Relaxed structures from a DFT study of an O vacancy near the interface of amorphous HfO2 on amorphous In2O3

They can include metastable forms and reference structures, such as a clean host or a free molecule. Learned potentials proposed many of the starting structures, and made any amorphous part.

A reaction's end (HHf40In52O157, charge +1), relaxed in r2SCAN:
250
Lattice="11 0 0 0 11 0 0 0 26.2338" pbc="T T T"
O 10.894 9.498 0.014
O 9.53 7.144 0.234
Hf 7.727 8.166 0.193
O 5.863 9.478 0.228
Hf 5.598 5.487 0.329
O 0.015 4.599 0.443
In 1.835 5.726 0.547
O 3.921 6.474 0.521
In 9.858 0.255 0.589
O 1.092 0.825 0.572
O 7.751 0.887 0.719
O 2.738 3.7 0.999
O 2.821 9.656 1.121
In 5.746 0.35 1.366
In 0.794 2.923 1.435
In 4.375 8.302 1.436
O 3.79 1.272 1.577
O 6.533 7.205 1.658
O 8.685 9.333 1.66
O 9.94 1.99 1.863
In 10.722 8.328 1.908
In 7.955 2.839 2.033
O 5.57 4.613 2.107
O 1.495 7.228 2.09
In 2.148 0.134 2.453
O 6.111 2.02 2.619
In 4.191 3.057 2.704
O 1.036 4.745 2.962
O 8.234 4.657 3.139
O 0.213 10.173 3.103
O 5.636 10.117 3.159
O 1.398 1.935 3.299
In 7.492 9.116 3.313
O 4.268 7.441 3.397
In 6.462 5.926 3.466
In 10.158 5.311 3.629
O 9.987 7.425 3.732
In 2.355 6.402 3.796
In 10.314 1.349 3.88
O 8.277 1.89 4.035
O 3.5 4.484 4.217
In 6.352 0.896 4.518
O 7.129 7.548 4.532
O 2.698 10.499 4.481
O 4.354 1.951 4.612
O 10.42 3.361 4.727
In 1.565 3.562 4.712
In 4.237 8.975 4.848
O 7.89 10.349 4.935
In 0.829 9.564 5.085
O 2.247 7.981 5.309
In 8.328 3.543 5.415
O 6.402 4.984 5.42
In 8.94 7.48 5.65
O 10.706 0.422 5.698
O 1.291 5.53 5.658
O 9.265 5.454 5.727
In 4.804 3.673 5.809
In 3.22 0.813 6.106
O 6.73 2.354 6.138
O 5.114 10.6 6.086
O 1.832 2.497 6.483
O 10.378 8.825 6.496
O 4.625 7.826 6.649
In 8.995 10.505 6.649
In 2.661 6.627 7.026
In 10.777 4.922 7.1
In 6.045 6.281 7.127
O 7.592 7.815 7.225
O 4.253 2.275 7.361
O 4.231 5.107 7.374
In 0.316 1.493 7.544
O 9.68 3.082 7.454
O 1.889 10.81 7.535
In 6.06 1.352 7.805
In 5.737 9.321 7.799
O 7.41 10.727 8.043
O 1.62 4.902 8.237
O 10.15 6.523 8.387
O 10.112 10.991 8.417
In 2.966 3.398 8.567
In 0.259 9.049 8.591
O 7.228 5.173 8.67
O 1.821 7.614 8.674
O 4.696 10.96 8.906
In 8.23 7.102 9.153
O 5.929 7.723 9.156
In 8.645 3.508 9.306
O 1.455 2.023 9.391
In 2.628 0.177 9.55
O 6.779 2.424 9.453
In 0.752 5.992 9.793
O 9.428 8.804 9.793
O 10.39 4.36 10.037
In 8.613 10.841 10.005
H 3.354 7.635 10.107
O 4.213 3.011 10.234
In 5.81 4.466 10.172
O 1.218 9.886 10.349
In 5.427 1.093 10.7
O 9.305 1.828 10.655
O 6.632 10.262 10.82
O 3.6 7.744 11.049
In 0.3 2.818 11.078
In 5.79 8.319 11.108
O 7.714 7.234 11.326
O 7.59 4.344 11.367
O 3.548 0.507 11.457
O 1.791 4.83 11.454
O 0.429 7.183 11.479
In 3.785 5.341 11.927
In 9.581 8.272 11.886
In 1.854 8.732 11.928
O 8.9 10.302 12.129
O 6.521 1.445 12.436
In 8.238 2.643 12.385
O 1.099 1.793 12.752
In 3.201 2.054 12.803
O 10.189 3.769 12.837
In 7.811 5.748 12.924
In 0.308 5.544 12.963
O 5.767 8.801 13.129
In 6.966 10.511 13.102
O 4.441 3.647 13.15
O 0.151 9.071 13.319
O 9.529 6.794 13.446
O 3.072 8.983 13.561
In 10.118 10.823 13.732
O 9.238 1.673 13.98
O 3.919 6.12 14.035
O 7.274 3.676 14.198
O 1.488 4.148 14.263
Hf 0.175 2.702 14.53
O 6.515 6.174 14.482
O 3.693 1.018 14.553
Hf 4.558 8.097 14.695
O 8.819 9.346 14.71
Hf 5.362 4.337 14.821
O 0.805 6.564 14.763
In 2.26 10.478 14.755
O 6.909 0.409 15.088
O 0.51 0.592 15.103
Hf 10.482 8.044 15.215
Hf 2.419 5.571 15.516
Hf 7.963 2.284 15.61
O 9.707 3.655 15.659
O 1.215 8.943 15.733
O 6.229 8.515 15.786
O 3.587 3.92 15.913
O 3.874 9.791 16.048
Hf 4.923 0.661 16.177
O 5.91 2.659 16.206
O 9.186 6.551 16.227
O 3.395 7.234 16.293
Hf 7.145 6.903 16.449
O 9.155 0.862 16.533
O 0.943 2.481 16.548
Hf 8.07 10.104 16.493
O 5.727 5.397 16.683
O 10.048 9.398 16.935
Hf 9.395 4.769 17.279
Hf 0.115 0.829 17.389
O 1.744 5.114 17.36
Hf 2.326 8.599 17.358
O 8.042 3.26 17.482
O 6.264 10.782 17.456
O 3.663 1.219 17.596
Hf 2.574 3.18 17.636
O 7.81 8.405 17.741
O 1.52 10.465 17.896
Hf 6.254 4.037 18.008
O 0.696 7.538 18.076
O 7.652 5.663 18.237
O 4.411 3.488 18.536
O 10.619 4.505 18.769
O 8.49 10.417 18.802
O 1.505 1.739 18.928
Hf 9.987 8.67 18.853
O 10.088 1.612 19.011
Hf 6.577 9.726 19.118
O 3.207 9.103 19.175
Hf 1.222 5.885 19.343
Hf 2.936 0.21 19.37
O 5.843 7.889 19.358
O 2.141 3.952 19.621
O 3.157 6.33 19.55
O 9.056 7.251 19.888
O 4.98 10.784 19.892
Hf 0.247 2.984 20.121
O 6.138 4.513 20.072
Hf 7.152 6.45 20.209
O 10.518 9.979 20.262
Hf 8.953 0.643 20.412
Hf 4.098 3.712 20.514
Hf 4.038 7.723 20.499
O 7.214 1.839 20.577
O 0.491 7.503 20.59
O 3.673 1.751 20.769
O 7.198 10.274 21.045
O 0.299 4.97 21.163
O 1.948 10.792 21.195
O 9.595 2.531 21.322
O 8.443 5.173 21.267
Hf 5.639 0.818 21.532
O 5.49 6.701 21.495
Hf 0.868 9.148 21.735
Hf 7.463 3.528 21.819
Hf 9.907 6.574 21.825
O 1.105 2.522 21.977
O 3.207 4.757 21.974
O 7.816 7.622 21.987
O 2.787 8.106 22.024
O 5.383 2.889 22.136
O 9.324 0.17 22.362
O 10.027 8.566 22.628
O 4.268 10.962 22.716
Hf 2.479 1.1 22.817
Hf 8.061 9.596 22.873
Hf 1.325 4.487 23.007
O 6.472 4.818 23.181
O 0.674 6.51 23.178
Hf 10.241 1.832 23.27
Hf 6.496 6.835 23.372
O 6.796 0.354 23.501
O 8.215 2.805 23.496
Hf 4.453 4.424 23.607
O 6.178 8.865 23.619
O 0.814 0.636 23.788
O 3.013 2.847 23.812
O 1.175 9.075 23.817
O 9.238 6.31 23.878
O 4.57 6.463 23.946
O 10.764 3.703 24.002
Hf 2.642 7.34 23.989
O 2.506 5.257 24.503
Hf 5.044 10.33 24.518
Hf 10.491 7.903 24.671
O 8.604 9.046 24.791
O 3.143 0.444 24.86
O 3.551 8.933 24.894
O 9.375 1.158 25.001
Hf 7.449 1.806 25.091
In 9.432 4.808 25.357
O 6.897 6.579 25.412
O 4.999 3.902 25.498
O 5.502 1.15 25.571
O 1.305 7.406 25.595
Hf 1.819 10.083 25.579
In 3.558 2.256 25.872
O 7.861 3.633 26.194

A reaction's end (HHf40In52O157, charge +1), relaxed in r2SCAN:
250
Lattice="11 0 0 0 11 0 0 0 26.2338" pbc="T T T"
O 9.52 7.145 0.25
Hf 7.713 8.13 0.204
O 5.822 9.461 0.243
Hf 5.604 5.467 0.301
O 10.96 4.579 0.408
In 1.809 5.673 0.525
O 3.902 6.422 0.492
In 9.812 0.229 0.646
O 1.037 0.83 0.555
O 7.705 0.883 0.739
O 2.693 3.67 0.972
O 2.767 9.677 1.094
In 5.701 0.337 1.385
In 0.733 2.899 1.387
In 4.278 8.275 1.355
O 3.758 1.272 1.581
O 6.494 7.151 1.579
O 8.663 9.358 1.625
O 9.874 1.996 1.901
In 10.749 8.316 1.852
In 7.892 2.87 2.026
O 1.542 7.224 2.026
O 5.589 4.585 2.074
In 2.102 0.144 2.443
O 6.083 2.002 2.642
In 4.195 3.062 2.675
O 0.981 4.732 2.883
O 0.191 10.159 3.031
O 8.172 4.694 3.145
O 5.591 10.169 3.221
O 1.321 1.937 3.272
In 7.488 9.254 3.295
In 6.304 6.026 3.437
O 4.306 7.444 3.354
In 10.12 5.343 3.552
In 2.37 6.416 3.733
O 10.046 7.451 3.685
In 10.258 1.463 3.947
O 8.226 2.002 4.084
O 3.512 4.511 4.127
O 7.128 7.628 4.424
O 2.669 10.553 4.486
In 6.324 0.958 4.588
In 1.603 3.575 4.603
O 4.333 1.997 4.65
O 10.423 3.46 4.847
In 4.236 9.04 4.8
O 7.892 10.449 4.936
In 0.772 9.56 4.997
O 2.244 8.033 5.202
In 8.137 3.726 5.304
O 6.318 5.071 5.393
O 1.337 5.573 5.534
In 8.909 7.561 5.543
O 10.713 0.455 5.7
O 9.203 5.54 5.657
In 4.757 3.695 5.828
In 3.204 0.858 6.123
O 6.673 2.447 6.232
O 5.092 10.688 6.157
O 1.866 2.551 6.393
O 10.346 8.858 6.473
O 4.582 7.899 6.627
In 8.998 10.549 6.663
In 10.806 4.826 6.806
In 2.614 6.73 6.919
O 7.538 7.89 7.114
O 4.12 5.177 7.236
In 5.962 6.319 7.17
In 0.356 1.594 7.514
O 4.213 2.322 7.543
O 9.841 3.118 7.623
O 1.883 10.896 7.617
In 5.702 9.347 7.816
In 6.04 1.383 7.918
O 7.425 10.761 8.091
O 1.486 4.974 8.163
O 10.139 0.094 8.446
O 9.839 5.989 8.439
O 1.591 7.678 8.461
In 0.44 9.374 8.543
In 3.005 3.68 8.572
O 7.235 5.132 8.667
In 8.222 7.249 8.985
O 5.978 7.692 9.124
O 4.726 10.891 9.067
O 1.546 2.18 9.336
In 9.027 4.004 9.342
In 2.715 0.368 9.584
In 0.604 6.175 9.584
O 9.635 8.719 9.698
O 6.542 2.215 9.771
In 8.638 10.899 9.978
O 4.141 4.52 10.136
In 6.11 4.208 10.176
O 1.461 9.926 10.413
O 9.348 2.027 10.606
O 10.583 4.602 10.628
O 6.747 10.041 10.891
In 5.5 0.764 10.974
In 0.413 2.728 11.03
In 5.761 8.172 11.145
O 7.831 7.178 11.157
H 7.8 6.206 11.343
O 3.53 1.213 11.374
O 3.812 7.348 11.36
O 0.718 7.055 11.469
O 7.641 4.517 11.588
O 1.949 4.192 11.842
In 9.807 8.243 11.771
In 2.134 8.595 11.845
In 3.672 5.382 12.013
O 9.113 10.286 11.974
In 8.243 2.584 12.367
O 6.728 1.197 12.562
O 0.804 1.664 12.82
In 0.411 5.407 12.846
In 2.953 2.437 13.028
O 4.618 3.753 13.059
O 9.969 3.946 13.227
O 5.874 8.698 13.179
In 7.265 10.27 13.228
O 0.27 9.057 13.253
O 9.638 6.884 13.365
O 3.19 9.126 13.524
In 10.405 10.955 13.453
In 8.336 5.309 13.646
O 9.214 1.601 14.022
O 3.984 6.095 14.143
O 7.265 3.531 14.28
O 1.538 3.949 14.366
O 3.626 1.131 14.574
O 6.654 6.046 14.589
O 8.843 9.431 14.597
Hf 0.068 2.669 14.683
O 0.824 6.452 14.701
Hf 4.569 8.135 14.706
In 2.275 10.508 14.764
Hf 5.378 4.328 14.857
Hf 10.528 8.053 15.076
O 6.894 0.343 15.165
O 0.496 0.555 15.19
Hf 2.435 5.547 15.559
Hf 7.923 2.15 15.694
O 1.254 8.889 15.675
O 9.619 3.575 15.789
O 6.256 8.477 15.799
O 3.6 3.88 15.918
O 3.902 9.791 16.011
O 9.109 6.407 16.137
Hf 4.915 0.643 16.172
O 5.885 2.611 16.256
O 3.385 7.226 16.322
Hf 7.103 6.842 16.516
Hf 8.077 10.023 16.476
O 9.15 0.781 16.605
O 0.874 2.472 16.639
O 5.673 5.362 16.754
O 10.015 9.227 16.851
Hf 0.101 0.787 17.431
Hf 9.326 4.717 17.376
O 1.77 5.074 17.388
Hf 2.271 8.545 17.372
O 6.252 10.736 17.478
O 3.636 1.159 17.605
O 7.993 3.18 17.579
Hf 2.565 3.127 17.662
O 7.824 8.346 17.77
O 1.482 10.404 17.902
Hf 6.215 3.98 18.051
O 0.683 7.479 18.087
O 7.627 5.613 18.283
O 4.389 3.402 18.571
O 10.62 4.469 18.797
Hf 9.943 8.612 18.827
O 8.508 10.356 18.797
O 10.075 1.579 19.044
O 1.502 1.681 18.961
Hf 6.576 9.681 19.117
O 3.19 9.059 19.161
O 5.834 7.841 19.345
Hf 2.931 0.157 19.382
Hf 1.223 5.836 19.369
O 2.131 3.899 19.638
O 3.155 6.285 19.565
O 9.051 7.196 19.891
O 4.967 10.713 19.919
Hf 0.238 2.935 20.149
O 6.103 4.472 20.105
Hf 7.129 6.411 20.242
O 10.508 9.916 20.246
Hf 8.943 0.592 20.425
Hf 4.085 3.654 20.544
Hf 4.027 7.695 20.496
O 7.204 1.794 20.59
O 0.491 7.436 20.602
O 3.663 1.691 20.791
O 7.203 10.234 21.041
O 0.291 4.911 21.182
O 1.931 10.743 21.2
O 9.58 2.48 21.35
O 8.436 5.119 21.264
Hf 5.633 0.766 21.549
O 5.467 6.682 21.5
Hf 0.849 9.095 21.724
Hf 7.454 3.48 21.832
Hf 9.904 6.518 21.827
O 1.094 2.464 21.987
O 3.195 4.723 21.978
O 7.8 7.575 21.986
O 2.777 8.068 22.025
O 5.372 2.835 22.158
O 9.325 0.116 22.371
O 10.011 8.515 22.619
O 4.253 10.911 22.722
Hf 2.474 1.055 22.816
Hf 8.05 9.551 22.875
Hf 1.321 4.436 23.019
O 6.454 4.792 23.163
O 0.669 6.463 23.175
Hf 10.227 1.775 23.296
Hf 6.472 6.811 23.377
O 6.783 0.322 23.498
O 8.208 2.784 23.522
Hf 4.442 4.391 23.612
O 6.153 8.838 23.613
O 0.811 0.588 23.816
O 2.988 2.818 23.801
O 1.156 9.035 23.804
O 9.236 6.264 23.872
O 10.76 3.645 24.004
O 4.556 6.43 23.958
Hf 2.62 7.306 23.991
O 2.495 5.221 24.505
Hf 5.022 10.295 24.532
Hf 10.472 7.865 24.667
O 8.574 8.993 24.777
O 3.135 0.427 24.852
O 3.52 8.905 24.908
O 9.349 1.111 25.025
Hf 7.421 1.766 25.102
In 9.389 4.742 25.312
O 6.919 6.537 25.381
O 4.989 3.86 25.489
Hf 1.766 10.096 25.541
O 5.477 1.116 25.572
O 1.272 7.359 25.585
In 3.535 2.238 25.864
O 7.814 3.613 26.184
O 10.865 9.491 26.212

A reaction's end (HHf40In52O157, charge +1), relaxed in r2SCAN:
250
Lattice="11 0 0 0 11 0 0 0 26.2338" pbc="T T T"
O 10.888 9.498 -0.001
Hf 7.72 8.15 0.225
O 5.837 9.482 0.243
Hf 5.536 5.519 0.293
O 9.526 7.17 0.28
O 10.963 4.584 0.416
O 1.067 0.843 0.547
O 3.85 6.487 0.506
In 9.833 0.236 0.632
In 1.776 5.712 0.637
O 7.729 0.872 0.732
O 2.708 3.696 0.972
O 2.793 9.702 1.101
In 5.723 0.355 1.381
In 0.758 2.905 1.379
In 4.307 8.312 1.418
O 3.778 1.292 1.577
O 6.465 7.205 1.612
O 8.659 9.357 1.67
O 9.904 1.996 1.871
In 10.723 8.357 1.901
In 7.924 2.866 2.011
O 5.55 4.631 2.059
O 1.524 7.305 2.094
In 2.126 0.168 2.446
O 6.09 2.04 2.621
In 4.185 3.088 2.686
O 1.012 4.804 2.874
O 8.196 4.7 3.091
O 0.186 10.223 3.057
O 5.611 10.176 3.22
O 1.363 1.974 3.267
In 6.402 5.99 3.422
O 4.276 7.487 3.398
In 7.491 9.212 3.352
In 10.125 5.369 3.556
O 10.033 7.486 3.741
In 2.358 6.463 3.799
In 10.29 1.438 3.906
O 8.247 1.969 4.048
O 3.494 4.525 4.164
In 6.325 0.969 4.549
O 7.151 7.585 4.493
O 2.672 10.566 4.49
O 4.332 2.004 4.644
In 1.571 3.617 4.628
O 10.419 3.458 4.737
In 4.223 9.059 4.84
In 0.776 9.588 5.023
O 7.859 10.443 4.973
In 8.218 3.649 5.337
O 2.235 8.06 5.292
O 6.339 5.03 5.361
O 9.188 5.513 5.625
O 1.305 5.593 5.575
O 10.711 0.476 5.694
In 8.947 7.545 5.656
In 4.747 3.718 5.828
In 3.185 0.878 6.126
O 6.678 2.435 6.188
O 5.091 10.717 6.189
O 1.844 2.576 6.422
O 10.364 8.904 6.494
O 4.598 7.92 6.643
In 8.994 10.57 6.673
In 10.743 4.926 6.901
In 6.017 6.358 7.037
In 2.603 6.735 7.011
O 7.541 7.914 7.184
O 4.166 5.199 7.299
O 9.714 3.09 7.418
In 0.337 1.589 7.513
O 4.199 2.348 7.512
O 1.875 10.91 7.626
In 5.997 1.339 7.811
In 5.725 9.333 7.845
O 7.414 10.771 8.109
O 1.469 4.984 8.174
O 9.984 6.42 8.235
O 10.135 0.102 8.442
In 2.916 3.619 8.55
O 7.31 5.171 8.539
O 1.656 7.669 8.61
In 0.385 9.293 8.577
In 8.214 7.18 9.096
O 4.703 10.953 9.053
In 8.71 3.501 9.205
O 5.971 7.695 9.176
O 1.445 2.188 9.388
O 6.63 2.429 9.531
In 2.647 0.369 9.613
In 0.532 6.086 9.653
O 9.526 8.819 9.741
In 5.994 4.444 9.951
In 8.634 10.854 9.99
O 4.032 4.26 10.247
O 10.217 4.491 10.233
O 1.408 9.93 10.45
O 9.228 1.911 10.65
In 5.536 0.96 10.82
O 6.686 10.203 10.942
In 0.263 2.872 11.086
In 5.749 8.269 11.156
O 3.802 7.347 11.346
O 7.745 7.301 11.305
O 3.553 1.234 11.353
O 0.483 7.139 11.451
O 7.309 4.44 11.576
O 1.609 4.64 11.555
In 9.669 8.298 11.824
In 2.072 8.536 11.827
In 3.511 5.372 11.944
O 9.016 10.335 12.06
In 8.248 2.751 12.439
O 6.563 1.473 12.55
O 0.831 1.571 12.746
H 5.381 2.794 12.856
O 10.159 3.727 12.942
In 0.179 5.522 12.905
In 7.698 5.942 12.962
In 2.897 2.205 13.093
O 4.677 3.447 13.128
O 5.873 8.801 13.202
In 7.168 10.462 13.199
O 0.221 9.026 13.302
O 9.502 6.849 13.426
In 10.405 10.944 13.444
O 3.158 8.937 13.558
O 9.196 1.607 14.013
O 3.933 5.869 14.028
O 1.665 3.812 14.188
O 7.258 3.718 14.327
O 3.641 0.966 14.589
Hf 0.102 2.628 14.62
O 6.405 6.271 14.559
Hf 4.66 8.027 14.689
O 8.835 9.402 14.66
O 0.734 6.357 14.75
In 2.269 10.354 14.777
Hf 5.388 4.376 14.946
O 6.903 0.391 15.139
Hf 10.463 8.054 15.14
O 0.527 0.523 15.152
Hf 2.395 5.47 15.507
Hf 7.95 2.237 15.652
O 9.711 3.637 15.694
O 1.241 8.785 15.714
O 3.615 3.846 15.926
O 6.257 8.517 15.86
O 3.902 9.705 16.062
Hf 4.931 0.596 16.197
O 9.148 6.526 16.208
O 3.401 7.121 16.224
O 5.92 2.604 16.285
Hf 8.11 10.084 16.488
O 9.167 0.846 16.581
O 0.921 2.437 16.598
Hf 7.156 6.898 16.552
O 5.762 5.345 16.761
O 10.067 9.34 16.903
Hf 9.4 4.754 17.308
Hf 0.129 0.752 17.409
O 1.765 5.041 17.356
Hf 2.355 8.497 17.358
O 8.079 3.223 17.526
O 6.283 10.747 17.484
O 3.677 1.157 17.619
Hf 2.589 3.099 17.668
O 7.863 8.38 17.782
O 1.548 10.373 17.866
Hf 6.292 3.965 18.078
O 0.713 7.471 18.095
O 7.681 5.622 18.289
O 4.429 3.437 18.554
O 10.636 4.465 18.776
Hf 10.001 8.621 18.85
O 8.522 10.382 18.807
O 1.523 1.656 18.945
O 10.11 1.561 19.031
Hf 6.603 9.679 19.128
O 3.223 9.033 19.167
O 5.863 7.831 19.349
Hf 2.951 0.129 19.38
Hf 1.237 5.831 19.363
O 3.171 6.291 19.536
O 2.154 3.886 19.623
O 9.072 7.221 19.908
O 4.989 10.705 19.916
Hf 0.259 2.928 20.131
O 6.15 4.466 20.113
Hf 7.166 6.415 20.255
O 10.545 9.923 20.258
Hf 8.966 0.599 20.421
Hf 4.114 3.641 20.532
Hf 4.049 7.673 20.514
O 7.224 1.797 20.572
O 0.513 7.443 20.607
O 3.686 1.684 20.779
O 7.221 10.23 21.047
O 0.319 4.915 21.164
O 1.968 10.724 21.201
O 9.604 2.485 21.335
O 8.469 5.123 21.277
Hf 5.659 0.76 21.549
O 5.498 6.676 21.517
Hf 0.881 9.087 21.75
Hf 7.48 3.481 21.829
Hf 9.928 6.527 21.84
O 1.116 2.458 21.972
O 3.229 4.723 21.955
O 7.826 7.577 22
O 2.799 8.043 22.045
O 5.399 2.831 22.15
O 9.342 0.119 22.367
O 10.033 8.521 22.637
O 4.276 10.912 22.72
Hf 2.502 1.057 22.811
Hf 8.07 9.555 22.884
Hf 1.347 4.439 23.008
O 6.484 4.787 23.168
O 0.673 6.455 23.181
Hf 10.254 1.772 23.284
Hf 6.519 6.803 23.404
O 6.803 0.318 23.491
O 8.238 2.774 23.51
Hf 4.463 4.396 23.604
O 6.175 8.833 23.622
O 0.836 0.575 23.799
O 3.014 2.82 23.79
O 1.175 9.017 23.833
O 9.232 6.272 23.891
O 10.787 3.643 23.994
O 4.601 6.427 24.003
Hf 2.64 7.295 24.031
O 2.53 5.218 24.473
Hf 5.041 10.294 24.537
Hf 10.482 7.865 24.696
O 8.586 9.003 24.795
O 3.157 0.439 24.85
O 3.535 8.915 24.914
O 9.377 1.1 25.008
Hf 7.449 1.76 25.095
In 9.409 4.724 25.301
O 6.926 6.544 25.422
O 4.996 3.883 25.492
Hf 1.793 10.111 25.55
O 5.5 1.128 25.563
O 1.27 7.324 25.604
In 3.558 2.254 25.865
O 7.859 3.576 26.164

A reaction's end (HHf40In52O157, charge +1), relaxed in r2SCAN:
250
Lattice="11 0 0 0 11 0 0 0 26.2338" pbc="T T T"
O 10.901 9.502 0.014
Hf 5.38 5.511 0.156
Hf 7.735 8.218 0.241
O 5.848 9.509 0.233
O 9.521 7.186 0.271
O 1.104 0.852 0.534
O 10.96 4.598 0.469
In 9.826 0.23 0.608
O 3.79 6.565 0.575
O 7.73 0.882 0.731
In 1.731 5.768 0.764
O 2.727 3.727 0.968
O 2.812 9.714 1.112
In 5.734 0.381 1.381
In 0.791 2.895 1.36
In 4.36 8.367 1.491
O 3.796 1.32 1.584
O 8.673 9.399 1.708
O 9.939 1.972 1.844
O 6.551 7.48 1.838
O 5.543 4.693 1.95
In 7.966 2.835 1.971
In 10.677 8.416 1.95
O 1.445 7.365 2.188
In 2.15 0.181 2.448
O 6.112 2.082 2.62
In 4.213 3.126 2.686
O 8.344 4.748 2.776
O 1.102 4.851 2.908
O 0.199 10.265 3.11
O 5.589 10.19 3.215
O 1.397 1.996 3.259
In 6.636 5.869 3.279
In 7.384 9.047 3.346
In 10.169 5.331 3.526
O 4.194 7.582 3.45
O 9.902 7.449 3.703
In 10.318 1.393 3.867
In 2.361 6.519 3.868
O 8.278 1.974 4.046
O 3.548 4.523 4.214
In 6.364 0.948 4.528
O 2.664 10.619 4.508
O 7.091 7.428 4.628
O 4.366 1.988 4.655
O 10.465 3.428 4.675
In 1.615 3.616 4.656
In 4.183 9.127 4.881
O 7.838 10.351 4.924
In 0.81 9.657 5.096
O 6.497 4.843 5.178
O 2.222 8.1 5.396
In 8.363 3.509 5.504
O 9.255 5.465 5.62
O 1.386 5.587 5.637
O 10.636 0.47 5.705
In 9.058 7.508 5.665
In 4.844 3.694 5.817
In 3.194 0.907 6.151
O 6.727 2.342 6.23
O 5.076 10.717 6.237
O 1.8 2.565 6.483
In 6.193 6.514 6.499
O 10.398 8.896 6.512
O 4.62 7.94 6.641
In 8.927 10.487 6.665
In 10.802 4.949 6.968
In 2.698 6.743 7.092
O 7.632 7.928 7.192
O 4.571 5.253 7.316
O 9.695 3.087 7.376
In 0.275 1.505 7.51
O 4.208 2.404 7.52
O 1.865 10.889 7.61
In 5.953 1.255 7.809
In 5.699 9.271 7.96
O 7.38 10.705 8.125
O 1.596 5.003 8.189
O 10.111 6.497 8.247
O 10.088 0.018 8.444
O 7.494 5.127 8.452
In 2.764 3.415 8.624
In 0.327 9.177 8.605
O 1.74 7.658 8.703
In 8.23 7.092 9.097
O 4.673 10.919 9.073
In 8.61 3.411 9.181
In 5.685 4.601 9.176
O 6.024 7.608 9.231
O 1.326 2.074 9.422
O 6.539 2.513 9.438
In 2.61 0.273 9.629
In 0.606 6.022 9.723
O 9.493 8.752 9.778
In 8.595 10.773 10.002
O 3.985 4.262 10.146
O 10.181 4.431 10.103
O 1.352 9.883 10.487
O 9.165 1.874 10.639
In 5.546 0.991 10.834
O 6.659 10.153 10.911
In 0.194 2.886 11.095
In 5.799 8.187 11.204
O 3.544 1.253 11.292
O 7.783 7.161 11.353
O 3.827 7.281 11.368
O 1.578 4.653 11.488
O 0.486 7.114 11.499
O 6.973 4.374 11.584
In 2.096 8.48 11.82
In 3.541 5.301 11.949
In 9.659 8.242 11.863
H 6.152 4.001 11.98
O 9.02 10.291 12.066
In 8.22 2.685 12.431
O 6.644 1.348 12.531
O 0.859 1.64 12.748
O 10.065 3.777 12.877
In 2.991 2.264 13.042
O 4.529 3.717 13.036
In 0.237 5.505 12.989
In 7.765 5.817 13.026
O 5.855 8.775 13.217
In 7.182 10.396 13.225
O 0.182 9.027 13.333
In 10.457 10.979 13.362
O 9.526 6.806 13.469
O 3.132 8.979 13.541
O 9.225 1.608 14.007
O 3.88 6.032 14.102
O 7.268 3.724 14.245
O 1.557 3.943 14.18
O 6.416 6.231 14.531
O 3.631 1.013 14.565
Hf 0.091 2.647 14.625
Hf 4.597 8.029 14.693
O 8.76 9.359 14.686
O 0.733 6.427 14.811
In 2.256 10.391 14.772
Hf 5.327 4.349 14.858
O 6.893 0.403 15.146
O 0.509 0.538 15.132
Hf 10.451 8.087 15.157
Hf 2.393 5.534 15.547
Hf 7.934 2.25 15.626
O 9.688 3.663 15.677
O 1.224 8.838 15.74
O 3.559 3.855 15.887
O 6.188 8.496 15.876
O 3.872 9.753 16.051
Hf 4.908 0.607 16.184
O 5.892 2.641 16.214
O 9.139 6.538 16.229
O 3.377 7.174 16.315
Hf 7.122 6.893 16.515
Hf 8.079 10.105 16.492
O 9.137 0.871 16.577
O 0.892 2.446 16.58
O 5.709 5.363 16.713
O 10.053 9.399 16.916
Hf 9.373 4.769 17.308
Hf 0.098 0.75 17.399
O 1.757 5.06 17.39
Hf 2.31 8.525 17.397
O 8.035 3.244 17.492
O 6.252 10.755 17.48
O 3.657 1.173 17.609
Hf 2.558 3.109 17.654
O 7.832 8.387 17.774
O 1.531 10.4 17.892
Hf 6.246 4.002 18.029
O 0.677 7.494 18.133
O 7.634 5.637 18.273
O 4.396 3.453 18.527
O 10.609 4.47 18.781
Hf 9.943 8.63 18.84
O 8.485 10.389 18.807
O 1.499 1.671 18.931
O 10.091 1.552 19.025
Hf 6.569 9.68 19.123
O 3.195 9.03 19.217
Hf 2.929 0.14 19.383
Hf 1.218 5.834 19.386
O 5.839 7.835 19.401
O 2.128 3.884 19.627
O 3.159 6.274 19.59
O 9.059 7.201 19.903
O 4.969 10.729 19.898
Hf 0.237 2.929 20.125
O 6.117 4.479 20.091
Hf 7.137 6.413 20.263
O 10.508 9.901 20.264
Hf 8.942 0.598 20.417
Hf 4.085 3.649 20.506
O 7.202 1.787 20.563
Hf 4.037 7.657 20.564
O 0.513 7.423 20.667
O 3.654 1.691 20.778
O 7.192 10.221 21.045
O 0.299 4.913 21.177
O 1.94 10.72 21.201
O 9.581 2.487 21.319
O 8.442 5.123 21.284
Hf 5.634 0.759 21.538
O 5.492 6.664 21.594
Hf 7.464 3.469 21.81
Hf 0.861 9.084 21.767
O 3.204 4.716 21.943
Hf 9.896 6.53 21.852
O 1.08 2.455 21.98
O 7.821 7.582 21.995
O 5.378 2.84 22.129
O 2.784 8.005 22.1
O 9.324 0.117 22.358
O 10.019 8.522 22.657
O 4.259 10.892 22.706
Hf 2.483 1.049 22.807
Hf 8.051 9.554 22.882
Hf 1.312 4.434 23.021
O 6.497 4.756 23.199
Hf 10.237 1.769 23.271
O 0.56 6.415 23.264
O 6.777 0.292 23.475
O 8.215 2.716 23.464
Hf 6.613 6.756 23.464
Hf 4.45 4.379 23.556
O 6.193 8.787 23.662
O 0.82 0.557 23.788
O 2.988 2.811 23.785
O 9.077 6.292 23.906
O 1.173 8.991 23.855
O 10.752 3.641 24.019
Hf 2.652 7.286 24.085
O 4.675 6.364 24.158
O 2.543 5.22 24.43
Hf 5.049 10.284 24.527
Hf 10.475 7.866 24.713
O 3.155 0.425 24.837
O 8.599 9.046 24.811
O 3.546 8.907 24.926
O 9.366 1.083 24.993
Hf 7.442 1.757 25.078
In 9.409 4.761 25.344
O 4.965 3.827 25.445
O 5.497 1.119 25.553
O 6.888 6.575 25.564
O 1.27 7.314 25.633
Hf 1.806 10.1 25.564
In 3.533 2.235 25.861
O 7.882 3.539 26.111
